Relaxed surfaces of CsLaSr2Ni8P8 (P4/nmm)

Miller indices refer to the conventional cell with roughly a = 3.9 Å, c = 44.5 Å. A slab's termination, or an adsorbate's site, needn't be the most stable one. Unless it was free, the lattice is the bulk crystal's, which may come from another functional.

A (001) slab (4 Cs, 4 La, 32 Ni, 32 P and 8 Sr atoms), relaxed in PBEsol with the first 66 atoms held:
80
Lattice="5.4828 0 0 0 5.4828 0 0 0 61.4917" pbc="T T F"
P 1.371 0 12.688
P 4.112 2.741 12.688
La 4.112 0 14.124
La 1.371 2.741 14.124
P 1.371 0 15.517
P 4.112 2.741 15.517
Ni 0 1.371 16.664
Ni 2.741 1.371 16.664
Ni 0 4.112 16.664
Ni 2.741 4.112 16.664
P 4.112 0 17.748
P 1.371 2.741 17.748
Sr 1.371 0 19.322
Sr 4.112 2.741 19.322
P 4.112 0 20.908
P 1.371 2.741 20.908
Ni 0 1.371 22.006
Ni 2.741 1.371 22.006
Ni 0 4.112 22.006
Ni 2.741 4.112 22.006
P 1.371 0 23.104
P 4.112 2.741 23.104
Sr 4.112 0 24.68
Sr 1.371 2.741 24.68
P 1.371 0 26.245
P 4.112 2.741 26.245
Ni 0 1.371 27.344
Ni 2.741 1.371 27.344
Ni 0 4.112 27.344
Ni 2.741 4.112 27.344
P 4.112 0 28.444
P 1.371 2.741 28.444
Sr 1.371 0 30.009
Sr 4.112 2.741 30.009
P 4.112 0 31.585
P 1.371 2.741 31.585
Ni 0 1.371 32.682
Ni 2.741 1.371 32.682
Ni 0 4.112 32.682
Ni 2.741 4.112 32.682
P 1.371 0 33.78
P 4.112 2.741 33.78
Sr 4.112 0 35.366
Sr 1.371 2.741 35.366
P 1.371 0 36.94
P 4.112 2.741 36.94
Ni 0 1.371 38.025
Ni 2.741 1.371 38.025
Ni 0 4.112 38.025
Ni 2.741 4.112 38.025
P 4.112 0 39.171
P 1.371 2.741 39.171
La 1.371 0 40.565
La 4.112 2.741 40.565
P 4.112 0 42.001
P 1.371 2.741 42.001
Ni 0 1.371 43.133
Ni 2.741 1.371 43.133
Ni 0 4.112 43.133
Ni 2.741 4.112 43.133
P 1.371 0 44.201
P 4.112 2.741 44.201
Cs 4.112 0 46.498
Cs 1.371 2.741 46.498
P 1.371 0 48.855
P 4.112 2.741 48.855
Cs 1.371 0 8.454
P 4.112 0 10.482
P 1.371 2.741 10.482
Ni 2.744 1.373 11.556
Ni 5.48 1.373 11.556
Ni 2.744 4.11 11.556
Ni 5.48 4.11 11.556
Ni 0.002 1.368 49.9
Ni 2.739 1.368 49.9
Ni 0.002 4.114 49.9
Ni 2.739 4.114 49.9
P 4.112 0 50.954
P 1.371 2.741 50.954
Cs 4.112 2.741 52.983

A (001) slab (4 Cs, 4 La, 32 Ni, 32 P and 8 Sr atoms), relaxed in PBEsol with the first 64 atoms held:
80
Lattice="3.8769 0 0 0 7.7539 0 0 0 59.1355" pbc="T T F"
Cs 0.969 2.908 12.637
Cs 0.969 6.785 12.637
P 2.908 0.969 14.934
P 2.908 4.846 14.934
Ni 0.969 0.969 16.002
Ni 2.908 2.908 16.002
Ni 0.969 4.846 16.002
Ni 2.908 6.785 16.002
P 0.969 2.908 17.135
P 0.969 6.785 17.135
La 2.908 0.969 18.571
La 2.908 4.846 18.571
P 0.969 2.908 19.964
P 0.969 6.785 19.964
Ni 0.969 0.969 21.111
Ni 2.908 2.908 21.111
Ni 0.969 4.846 21.111
Ni 2.908 6.785 21.111
P 2.908 0.969 22.195
P 2.908 4.846 22.195
Sr 0.969 2.908 23.769
Sr 0.969 6.785 23.769
P 2.908 0.969 25.356
P 2.908 4.846 25.356
Ni 0.969 0.969 26.453
Ni 2.908 2.908 26.453
Ni 0.969 4.846 26.453
Ni 2.908 6.785 26.453
P 0.969 2.908 27.551
P 0.969 6.785 27.551
Sr 2.908 0.969 29.127
Sr 2.908 4.846 29.127
P 0.969 2.908 30.692
P 0.969 6.785 30.692
Ni 0.969 0.969 31.791
Ni 2.908 2.908 31.791
Ni 0.969 4.846 31.791
Ni 2.908 6.785 31.791
P 2.908 0.969 32.891
P 2.908 4.846 32.891
Sr 0.969 2.908 34.456
Sr 0.969 6.785 34.456
P 2.908 0.969 36.032
P 2.908 4.846 36.032
Ni 0.969 0.969 37.129
Ni 2.908 2.908 37.129
Ni 0.969 4.846 37.129
Ni 2.908 6.785 37.129
P 0.969 2.908 38.227
P 0.969 6.785 38.227
Sr 2.908 0.969 39.813
Sr 2.908 4.846 39.813
P 0.969 2.908 41.387
P 0.969 6.785 41.387
Ni 0.969 0.969 42.472
Ni 2.908 2.908 42.472
Ni 0.969 4.846 42.472
Ni 2.908 6.785 42.472
P 2.908 0.969 43.618
P 2.908 4.846 43.618
La 0.969 2.908 45.012
La 0.969 6.785 45.012
P 2.908 0.969 46.448
P 2.908 4.846 46.448
P 1.412 2.438 8.4
P 0.527 6.315 8.4
Ni 0.544 0.594 9.243
Ni 1.395 4.471 9.243
Ni 3.344 2.878 9.266
Ni 2.471 6.755 9.266
P 2.495 1.011 10.172
P 3.321 4.888 10.172
Ni 0.969 0.969 47.573
Ni 2.908 2.908 47.573
Ni 0.969 4.846 47.573
Ni 2.908 6.785 47.573
P 0.969 2.908 48.672
P 0.969 6.785 48.672
Cs 2.908 0.969 50.647
Cs 2.908 4.846 50.647
